Relaxed structures from a DFT study of POF3 adsorbed on Ir(111) precovered with 2.9 PF3 per nm²

They can include metastable forms and reference structures, such as a clean host or a free molecule. Learned potentials proposed many of the starting structures, and made any amorphous part.

A slab (F12Ir96OP4), relaxed in rev-vdW-DF2 with the first 64 atoms held:
113
Lattice="10.9144 0 0 -5.4572 9.4522 0 0 0 30" pbc="T T F"
Ir 1.364 0.788 6
Ir 4.093 0.788 6
Ir 6.822 0.788 6
Ir 9.55 0.788 6
Ir 0 3.151 6
Ir 2.729 3.151 6
Ir 5.457 3.151 6
Ir 8.186 3.151 6
Ir -1.364 5.514 6
Ir 1.364 5.514 6
Ir 4.093 5.514 6
Ir 6.822 5.514 6
Ir -2.729 7.877 6
Ir 0 7.877 6
Ir 2.729 7.877 6
Ir 5.457 7.877 6
Ir 0 0 8.228
Ir 2.729 0 8.228
Ir 5.457 0 8.228
Ir 8.186 0 8.228
Ir -1.364 2.363 8.228
Ir 1.364 2.363 8.228
Ir 4.093 2.363 8.228
Ir 6.822 2.363 8.228
Ir -2.729 4.726 8.228
Ir 0 4.726 8.228
Ir 2.729 4.726 8.228
Ir 5.457 4.726 8.228
Ir -4.093 7.089 8.228
Ir -1.364 7.089 8.228
Ir 1.364 7.089 8.228
Ir 4.093 7.089 8.228
Ir 0 1.575 10.456
Ir 2.729 1.575 10.456
Ir 5.457 1.575 10.456
Ir 8.186 1.575 10.456
Ir -1.364 3.938 10.456
Ir 1.364 3.938 10.456
Ir 4.093 3.938 10.456
Ir 6.822 3.938 10.456
Ir -2.729 6.301 10.456
Ir 0 6.301 10.456
Ir 2.729 6.301 10.456
Ir 5.457 6.301 10.456
Ir -4.093 8.665 10.456
Ir -1.364 8.665 10.456
Ir 1.364 8.665 10.456
Ir 4.093 8.665 10.456
Ir 1.364 0.788 12.684
Ir 4.093 0.788 12.684
Ir 6.822 0.788 12.684
Ir 9.55 0.788 12.684
Ir 0 3.151 12.684
Ir 2.729 3.151 12.684
Ir 5.457 3.151 12.684
Ir 8.186 3.151 12.684
Ir -1.364 5.514 12.684
Ir 1.364 5.514 12.684
Ir 4.093 5.514 12.684
Ir 6.822 5.514 12.684
Ir -2.729 7.877 12.684
Ir 0 7.877 12.684
Ir 2.729 7.877 12.684
Ir 5.457 7.877 12.684
Ir -1.353 2.365 14.888
Ir 4.09 2.358 14.902
Ir 6.823 2.355 14.892
Ir -2.72 4.736 14.9
Ir 0.009 4.725 14.905
Ir 2.723 4.717 14.911
Ir 5.458 4.725 14.891
Ir -4.082 7.083 14.901
Ir -1.369 7.096 14.945
Ir 1.367 7.086 14.896
Ir 4.097 7.097 14.911
Ir -2.73 9.447 14.883
Ir 0.002 9.448 14.905
Ir 2.738 9.443 14.902
Ir 5.45 9.446 14.908
Ir 1.39 2.361 14.955
Ir -4.114 8.648 17.046
Ir 2.736 1.523 17.123
Ir -0.013 1.573 17.066
Ir 8.199 1.593 17.056
Ir -1.363 3.911 17.063
Ir 6.825 3.925 17.054
Ir 4.119 3.952 17.068
Ir 0.019 6.315 17.071
Ir 2.731 6.296 17.065
Ir 5.455 6.271 17.064
Ir 1.374 8.642 17.071
Ir -1.371 8.665 17.109
Ir 5.511 1.598 17.163
Ir 1.373 3.935 17.301
Ir -2.728 6.283 17.303
Ir 4.091 8.662 17.303
O 3.523 0.398 18.778
P 4.986 1.259 19.372
P 1.359 4.011 19.462
P -2.799 6.181 19.463
P 4.099 8.705 19.464
F 6.272 2.055 20.002
F 8.517 0.154 20.209
F 2.626 4.537 20.217
F -2.627 4.788 20.162
F 0.293 4.914 20.183
F 6.806 6.637 20.2
F 3.857 7.37 20.249
F 5.394 9.187 20.204
F -0.112 9.421 20.214
F 4.013 2.115 20.283
F 1.113 2.691 20.266
F -1.765 7.001 20.3

A slab (F12Ir96OP4), relaxed in rev-vdW-DF2 with the first 64 atoms held:
113
Lattice="10.9144 0 0 -5.4572 9.4522 0 0 0 30" pbc="T T F"
Ir 1.364 0.788 6
Ir 4.093 0.788 6
Ir 6.822 0.788 6
Ir 9.55 0.788 6
Ir 0 3.151 6
Ir 2.729 3.151 6
Ir 5.457 3.151 6
Ir 8.186 3.151 6
Ir -1.364 5.514 6
Ir 1.364 5.514 6
Ir 4.093 5.514 6
Ir 6.822 5.514 6
Ir -2.729 7.877 6
Ir 0 7.877 6
Ir 2.729 7.877 6
Ir 5.457 7.877 6
Ir 0 0 8.228
Ir 2.729 0 8.228
Ir 5.457 0 8.228
Ir 8.186 0 8.228
Ir -1.364 2.363 8.228
Ir 1.364 2.363 8.228
Ir 4.093 2.363 8.228
Ir 6.822 2.363 8.228
Ir -2.729 4.726 8.228
Ir 0 4.726 8.228
Ir 2.729 4.726 8.228
Ir 5.457 4.726 8.228
Ir -4.093 7.089 8.228
Ir -1.364 7.089 8.228
Ir 1.364 7.089 8.228
Ir 4.093 7.089 8.228
Ir 0 1.575 10.456
Ir 2.729 1.575 10.456
Ir 5.457 1.575 10.456
Ir 8.186 1.575 10.456
Ir -1.364 3.938 10.456
Ir 1.364 3.938 10.456
Ir 4.093 3.938 10.456
Ir 6.822 3.938 10.456
Ir -2.729 6.301 10.456
Ir 0 6.301 10.456
Ir 2.729 6.301 10.456
Ir 5.457 6.301 10.456
Ir -4.093 8.665 10.456
Ir -1.364 8.665 10.456
Ir 1.364 8.665 10.456
Ir 4.093 8.665 10.456
Ir 1.364 0.788 12.684
Ir 4.093 0.788 12.684
Ir 6.822 0.788 12.684
Ir 9.55 0.788 12.684
Ir 0 3.151 12.684
Ir 2.729 3.151 12.684
Ir 5.457 3.151 12.684
Ir 8.186 3.151 12.684
Ir -1.364 5.514 12.684
Ir 1.364 5.514 12.684
Ir 4.093 5.514 12.684
Ir 6.822 5.514 12.684
Ir -2.729 7.877 12.684
Ir 0 7.877 12.684
Ir 2.729 7.877 12.684
Ir 5.457 7.877 12.684
Ir 1.369 2.347 14.889
Ir 4.107 2.355 14.884
Ir 6.826 2.369 14.916
Ir 9.547 2.356 14.886
Ir -0.006 4.73 14.895
Ir 2.742 4.731 14.897
Ir 5.473 4.725 14.913
Ir 8.179 4.72 14.912
Ir -4.087 7.086 14.885
Ir -1.364 7.099 14.909
Ir 1.372 7.094 14.893
Ir 4.098 7.101 14.926
Ir -2.717 9.44 14.912
Ir -0.001 9.447 14.915
Ir 2.738 9.446 14.917
Ir 5.454 9.44 14.909
Ir 0.017 1.594 17.064
Ir 2.732 1.591 17.071
Ir 5.456 1.58 17.067
Ir 8.209 1.57 17.067
Ir -1.325 3.93 17.072
Ir 1.375 3.923 17.064
Ir 4.085 3.924 17.064
Ir -2.723 6.304 17.07
Ir 0.021 6.271 17.065
Ir 2.723 6.28 17.089
Ir 5.48 6.295 17.073
Ir -4.079 8.652 17.068
Ir 1.377 8.652 17.071
Ir 6.838 3.932 17.307
Ir -1.35 8.659 17.307
Ir 4.11 8.661 17.31
P 6.863 3.938 19.457
P -1.344 8.676 19.457
P 4.184 8.786 19.462
O 2.548 5.977 19.854
F 10.362 0.568 20.127
F 4.729 0.454 20.222
F 7.391 2.672 20.231
F 7.711 5.023 20.22
F -0.589 7.539 20.244
F -2.709 8.6 20.237
F 5.516 4.125 20.253
F 4.91 7.66 20.281
F 2.848 8.862 20.284
F 2.549 3.53 20.605
F 0.462 4.702 20.61
P 1.978 4.958 20.723
F 2.13 5.221 22.239

A slab (F12Ir96OP4), relaxed in rev-vdW-DF2 with the first 64 atoms held:
113
Lattice="10.9144 0 0 -5.4572 9.4522 0 0 0 30" pbc="T T F"
Ir 1.364 0.788 6
Ir 4.093 0.788 6
Ir 6.822 0.788 6
Ir 9.55 0.788 6
Ir 0 3.151 6
Ir 2.729 3.151 6
Ir 5.457 3.151 6
Ir 8.186 3.151 6
Ir -1.364 5.514 6
Ir 1.364 5.514 6
Ir 4.093 5.514 6
Ir 6.822 5.514 6
Ir -2.729 7.877 6
Ir 0 7.877 6
Ir 2.729 7.877 6
Ir 5.457 7.877 6
Ir 0 0 8.228
Ir 2.729 0 8.228
Ir 5.457 0 8.228
Ir 8.186 0 8.228
Ir -1.364 2.363 8.228
Ir 1.364 2.363 8.228
Ir 4.093 2.363 8.228
Ir 6.822 2.363 8.228
Ir -2.729 4.726 8.228
Ir 0 4.726 8.228
Ir 2.729 4.726 8.228
Ir 5.457 4.726 8.228
Ir -4.093 7.089 8.228
Ir -1.364 7.089 8.228
Ir 1.364 7.089 8.228
Ir 4.093 7.089 8.228
Ir 0 1.575 10.456
Ir 2.729 1.575 10.456
Ir 5.457 1.575 10.456
Ir 8.186 1.575 10.456
Ir -1.364 3.938 10.456
Ir 1.364 3.938 10.456
Ir 4.093 3.938 10.456
Ir 6.822 3.938 10.456
Ir -2.729 6.301 10.456
Ir 0 6.301 10.456
Ir 2.729 6.301 10.456
Ir 5.457 6.301 10.456
Ir -4.093 8.665 10.456
Ir -1.364 8.665 10.456
Ir 1.364 8.665 10.456
Ir 4.093 8.665 10.456
Ir 1.364 0.788 12.684
Ir 4.093 0.788 12.684
Ir 6.822 0.788 12.684
Ir 9.55 0.788 12.684
Ir 0 3.151 12.684
Ir 2.729 3.151 12.684
Ir 5.457 3.151 12.684
Ir 8.186 3.151 12.684
Ir -1.364 5.514 12.684
Ir 1.364 5.514 12.684
Ir 4.093 5.514 12.684
Ir 6.822 5.514 12.684
Ir -2.729 7.877 12.684
Ir 0 7.877 12.684
Ir 2.729 7.877 12.684
Ir 5.457 7.877 12.684
Ir 0.007 0.011 14.914
Ir -1.348 2.353 14.909
Ir 1.361 2.354 14.913
Ir 4.089 2.359 14.895
Ir 6.825 2.359 14.906
Ir -2.724 4.723 14.904
Ir 0.011 4.725 14.889
Ir 2.729 4.737 14.908
Ir 5.458 4.725 14.899
Ir -4.091 7.095 14.895
Ir -1.353 7.101 14.904
Ir 1.374 7.084 14.908
Ir 4.085 7.085 14.906
Ir -2.719 9.446 14.909
Ir -0.008 9.435 14.907
Ir 2.735 9.443 14.888
Ir 2.758 1.588 17.067
Ir 5.469 1.577 17.065
Ir 8.181 1.561 17.066
Ir 1.371 3.942 17.064
Ir 4.108 3.915 17.066
Ir 6.829 3.932 17.112
Ir -1.355 3.951 17.066
Ir -2.728 6.283 17.056
Ir 0.002 6.274 17.07
Ir 5.486 6.299 17.067
Ir -4.091 8.635 17.07
Ir 1.389 8.679 17.066
Ir 4.099 8.664 17.064
Ir 0.009 1.575 17.302
Ir 2.743 6.298 17.312
Ir -1.358 8.656 17.303
P 0.045 1.61 19.452
P 2.77 6.339 19.461
P -1.392 8.574 19.45
O 6.899 4.041 19.569
F -1.173 2.226 20.244
F 1.186 2.394 20.201
F 3.917 5.588 20.243
F -2.082 7.363 20.181
F 2.886 7.716 20.214
F 0.15 0.259 20.253
F 3.369 0.28 20.264
F 1.552 5.753 20.267
F -0.034 8.555 20.252
F 6.919 1.676 20.56
F 4.847 2.867 20.562
P 6.366 3.112 20.565
F 6.615 3.543 22.025

A slab (F12Ir96OP4), relaxed in rev-vdW-DF2 with the first 64 atoms held:
113
Lattice="10.9144 0 0 -5.4572 9.4522 0 0 0 30" pbc="T T F"
Ir 1.364 0.788 6
Ir 4.093 0.788 6
Ir 6.822 0.788 6
Ir 9.55 0.788 6
Ir 0 3.151 6
Ir 2.729 3.151 6
Ir 5.457 3.151 6
Ir 8.186 3.151 6
Ir -1.364 5.514 6
Ir 1.364 5.514 6
Ir 4.093 5.514 6
Ir 6.822 5.514 6
Ir -2.729 7.877 6
Ir 0 7.877 6
Ir 2.729 7.877 6
Ir 5.457 7.877 6
Ir 0 0 8.228
Ir 2.729 0 8.228
Ir 5.457 0 8.228
Ir 8.186 0 8.228
Ir -1.364 2.363 8.228
Ir 1.364 2.363 8.228
Ir 4.093 2.363 8.228
Ir 6.822 2.363 8.228
Ir -2.729 4.726 8.228
Ir 0 4.726 8.228
Ir 2.729 4.726 8.228
Ir 5.457 4.726 8.228
Ir -4.093 7.089 8.228
Ir -1.364 7.089 8.228
Ir 1.364 7.089 8.228
Ir 4.093 7.089 8.228
Ir 0 1.575 10.456
Ir 2.729 1.575 10.456
Ir 5.457 1.575 10.456
Ir 8.186 1.575 10.456
Ir -1.364 3.938 10.456
Ir 1.364 3.938 10.456
Ir 4.093 3.938 10.456
Ir 6.822 3.938 10.456
Ir -2.729 6.301 10.456
Ir 0 6.301 10.456
Ir 2.729 6.301 10.456
Ir 5.457 6.301 10.456
Ir -4.093 8.665 10.456
Ir -1.364 8.665 10.456
Ir 1.364 8.665 10.456
Ir 4.093 8.665 10.456
Ir 1.364 0.788 12.684
Ir 4.093 0.788 12.684
Ir 6.822 0.788 12.684
Ir 9.55 0.788 12.684
Ir 0 3.151 12.684
Ir 2.729 3.151 12.684
Ir 5.457 3.151 12.684
Ir 8.186 3.151 12.684
Ir -1.364 5.514 12.684
Ir 1.364 5.514 12.684
Ir 4.093 5.514 12.684
Ir 6.822 5.514 12.684
Ir -2.729 7.877 12.684
Ir 0 7.877 12.684
Ir 2.729 7.877 12.684
Ir 5.457 7.877 12.684
Ir 0.001 0.008 14.907
Ir 1.378 2.346 14.947
Ir -1.352 2.362 14.907
Ir 4.089 2.36 14.909
Ir 6.823 2.358 14.895
Ir -2.72 4.733 14.904
Ir 0.007 4.723 14.888
Ir 2.73 4.733 14.916
Ir 5.459 4.725 14.88
Ir -4.082 7.081 14.911
Ir -1.365 7.1 14.946
Ir 1.372 7.082 14.917
Ir 4.09 7.082 14.911
Ir -2.729 9.447 14.875
Ir -0.001 9.444 14.905
Ir 2.734 9.445 14.881
Ir -4.122 8.636 17.044
Ir 2.745 1.546 17.118
Ir 8.186 1.569 17.056
Ir -1.35 3.934 17.071
Ir 1.368 3.942 17.072
Ir 4.116 3.938 17.067
Ir 6.819 3.926 17.058
Ir 0.016 6.288 17.07
Ir 5.472 6.278 17.066
Ir -1.382 8.67 17.115
Ir 1.389 8.662 17.07
Ir 4.085 8.668 17.065
Ir 5.515 1.589 17.171
Ir -0.004 1.571 17.302
Ir -2.719 6.279 17.302
Ir 2.742 6.291 17.311
O 3.49 0.434 18.774
P 4.965 1.269 19.377
P -0.041 1.598 19.462
P -2.716 6.226 19.463
P 2.79 6.318 19.469
F 6.275 2.009 20.021
F 0.454 0.336 20.246
F 9.502 1.806 20.194
F 4.008 2.18 20.25
F 0.792 2.69 20.218
F 2.836 4.959 20.245
F 7.572 4.987 20.191
F -1.342 6.269 20.217
F 1.613 6.996 20.249
F 3.988 7.036 20.189
F -3.454 7.36 20.25
F -0.201 9.427 20.243

A slab (F9Ir96P3), relaxed in rev-vdW-DF2 with the first 64 atoms held:
108
Lattice="10.9144 0 0 -5.4572 9.4522 0 0 0 30" pbc="T T F"
Ir 1.364 0.788 6
Ir 4.093 0.788 6
Ir 6.822 0.788 6
Ir 9.55 0.788 6
Ir 0 3.151 6
Ir 2.729 3.151 6
Ir 5.457 3.151 6
Ir 8.186 3.151 6
Ir -1.364 5.514 6
Ir 1.364 5.514 6
Ir 4.093 5.514 6
Ir 6.822 5.514 6
Ir -2.729 7.877 6
Ir 0 7.877 6
Ir 2.729 7.877 6
Ir 5.457 7.877 6
Ir 0 0 8.228
Ir 2.729 0 8.228
Ir 5.457 0 8.228
Ir 8.186 0 8.228
Ir -1.364 2.363 8.228
Ir 1.364 2.363 8.228
Ir 4.093 2.363 8.228
Ir 6.822 2.363 8.228
Ir -2.729 4.726 8.228
Ir 0 4.726 8.228
Ir 2.729 4.726 8.228
Ir 5.457 4.726 8.228
Ir -4.093 7.089 8.228
Ir -1.364 7.089 8.228
Ir 1.364 7.089 8.228
Ir 4.093 7.089 8.228
Ir 0 1.575 10.456
Ir 2.729 1.575 10.456
Ir 5.457 1.575 10.456
Ir 8.186 1.575 10.456
Ir -1.364 3.938 10.456
Ir 1.364 3.938 10.456
Ir 4.093 3.938 10.456
Ir 6.822 3.938 10.456
Ir -2.729 6.301 10.456
Ir 0 6.301 10.456
Ir 2.729 6.301 10.456
Ir 5.457 6.301 10.456
Ir -4.093 8.665 10.456
Ir -1.364 8.665 10.456
Ir 1.364 8.665 10.456
Ir 4.093 8.665 10.456
Ir 1.364 0.788 12.684
Ir 4.093 0.788 12.684
Ir 6.822 0.788 12.684
Ir 9.55 0.788 12.684
Ir 0 3.151 12.684
Ir 2.729 3.151 12.684
Ir 5.457 3.151 12.684
Ir 8.186 3.151 12.684
Ir -1.364 5.514 12.684
Ir 1.364 5.514 12.684
Ir 4.093 5.514 12.684
Ir 6.822 5.514 12.684
Ir -2.729 7.877 12.684
Ir 0 7.877 12.684
Ir 2.729 7.877 12.684
Ir 5.457 7.877 12.684
Ir 0.004 0.005 14.916
Ir -1.35 2.36 14.913
Ir 1.357 2.357 14.912
Ir 4.088 2.366 14.899
Ir 6.835 2.367 14.896
Ir -2.72 4.738 14.914
Ir 0.007 4.723 14.887
Ir 2.731 4.735 14.913
Ir 5.462 4.732 14.887
Ir -4.084 7.084 14.916
Ir -1.37 7.077 14.915
Ir 1.375 7.077 14.912
Ir 4.091 7.083 14.916
Ir -2.731 9.445 14.887
Ir 0.003 9.439 14.896
Ir 2.742 9.445 14.888
Ir 2.769 1.567 17.069
Ir 5.473 1.566 17.075
Ir 8.175 1.566 17.073
Ir -1.347 3.934 17.069
Ir 1.367 3.934 17.071
Ir 4.12 3.91 17.073
Ir 6.815 3.917 17.069
Ir 0.019 6.288 17.069
Ir 5.475 6.284 17.068
Ir -4.073 8.663 17.068
Ir -1.35 8.68 17.074
Ir 1.366 8.68 17.068
Ir 4.089 8.664 17.068
Ir 0.013 1.568 17.304
Ir -2.713 6.295 17.303
Ir 2.744 6.293 17.303
P 0.014 1.566 19.459
P -2.713 6.296 19.458
P 2.751 6.289 19.458
F 10.154 0.433 20.225
F 1.379 1.462 20.227
F -0.581 2.801 20.228
F 2.218 5.024 20.223
F 7.578 5.077 20.227
F -1.343 6.366 20.224
F 4.116 6.451 20.221
F -3.457 7.448 20.226
F 1.932 7.381 20.233
